Relaxed surfaces of Cu2ReO5 (P-1)

Miller indices refer to the conventional cell with roughly a = 6.2 Å, b = 5.4 Å, c = 7.8 Å, alpha = 105.4°, beta = 115.8°, gamma = 64.8°. A slab's termination, or an adsorbate's site, needn't be the most stable one. Unless it was free, the lattice is the bulk crystal's, which may come from another functional.

A (-111) slab (16 Cu, 40 O and 8 Re atoms, net moment 8 μB), relaxed in r2SCAN with the first 29 atoms held:
64
Lattice="7.6101 0 0 -2.7144 9.4732 0 0 0 27.7717" pbc="T T F"
Cu -1.193 5.409 11.617
O 1.936 8.151 11.558
O -2.264 8.905 11.692
Re 1.3 0.939 11.818
O 2.867 3.572 11.768
O 2.973 0.682 12.267
Cu 5.502 2.706 12.423
Cu 4.145 7.442 12.423
O 0.421 4.729 12.58
Re 2.094 4.472 13.028
O 0.526 1.839 13.079
Cu 4.586 0.002 13.229
O 2.943 5.979 13.155
O -1.257 6.733 13.288
O 5.192 1.747 13.95
O 3.501 8.626 13.881
O 2.34 3.64 14.543
Cu 6.822 0.897 14.602
O 5.75 4.393 14.676
Re -1.01 5.9 14.803
O 0.557 8.533 14.752
O 0.662 5.643 15.251
Cu 4.549 2.93 15.408
Cu 3.192 7.667 15.408
O 0.825 0.218 15.564
Re -0.217 9.434 16.013
O 3.347 1.468 16.139
O -1.784 6.801 16.063
Cu 2.276 4.963 16.214
O 0.997 5.994 7.23
O -2.067 8.198 8.019
Cu 3.767 8.687 8.063
O 6.916 1.088 8.226
O -0.049 3.803 8.591
Re 0.973 5.201 8.728
O 2.07 8.285 8.671
Cu 0.939 0.442 8.83
O 2.616 4.76 9.18
Cu 6.394 2.397 9.469
Cu 5.245 7.178 9.475
O -0.273 9.223 9.843
O 0.274 6.241 9.947
Re 1.451 9.034 10.12
O 4.909 1.13 10.183
Cu 4.174 4.487 10.24
O 1.018 1.851 10.351
O 5.779 3.646 10.862
O 4.81 6.247 10.975
O 6.503 1.882 16.452
O 3.927 4.197 16.764
O 2.923 6.668 16.898
O 0.022 8.576 17.503
Cu 4.554 5.993 17.607
O 0.745 4.367 17.849
Cu 1.831 7.833 17.986
Re 6.613 1.353 18.124
Cu 4.582 3.36 18.21
O 3.104 9.285 18.264
O 0.638 1.179 18.555
O -1.614 5.692 18.8
O 5.812 2.481 19.239
Re 0.061 5.267 19.171
O 1.031 6.697 19.391
O 0.138 4.344 20.593

A (1-10) slab (16 Cu, 40 O and 8 Re atoms, net moment 8 μB), relaxed in r2SCAN with the first 26 atoms held:
64
Lattice="7.8493 0 0 -3.6942 8.9356 0 0 0 26.8364" pbc="T T F"
O 5.213 6.312 11.462
O 1.546 2.392 11.668
Re -1.499 5.003 11.699
O 7.07 0.837 11.797
Cu 4.187 8 11.763
Cu 5.284 0.002 12.005
O 2.401 7.165 11.972
Re 3.121 3 12.07
O 0.075 5.61 12.101
O 4.258 1.69 12.307
O 5.824 4.058 13.051
Cu -0.545 1.651 13.418
O 2.904 4.058 13.441
Cu 1.533 6.118 13.418
O 0.161 8.179 13.395
O -2.758 8.179 13.785
O 2.502 1.611 14.53
O 2.99 6.626 14.735
Re 3.639 0.302 14.767
Cu 1.476 3.299 14.831
O 0.665 5.072 14.865
O -0.31 2.464 15.04
Cu -1.121 4.237 15.073
Re 4.565 7.234 15.138
O 5.213 0.909 15.169
O -2.147 5.924 15.374
O 1.592 8.653 7.279
O -1.207 8.855 7.592
Cu 2.347 7.046 7.942
O 4.412 7.186 7.864
O 4.026 2.307 8.082
Re 4.965 0.897 8.544
Re -1.986 7.747 8.635
Cu 2.705 3.561 8.701
O 1.982 5.416 8.783
O 6.527 1.444 9.034
O -0.902 6.396 8.953
O 0.927 3.025 9.058
Cu 0.188 4.725 9.094
O 4.281 0.129 9.939
O -2.457 8.603 10.083
Cu 0.096 1.906 10.348
O -1.319 3.999 10.281
Cu 2.195 6.298 10.386
O 3.645 3.923 10.703
O -0.614 8.278 16.092
Cu 6.701 1.365 16.453
O 5.312 3.631 16.518
Cu 0.897 5.848 16.487
O 4.355 8.226 16.563
O 2.498 3.238 17.165
O 5.78 0.258 17.829
Cu 2.866 7.445 17.815
O 0.115 1.952 17.897
O 3.899 5.772 17.935
Re 5.065 4.466 18.033
O 1.145 6.724 18.02
Cu 0.236 8.334 18.089
Re 1.76 2.253 18.391
O -1.288 5.166 18.425
O 2.658 0.747 18.575
Cu 5.35 1.685 18.846
O 4.675 3.322 19.331
O 1.722 3.086 19.868
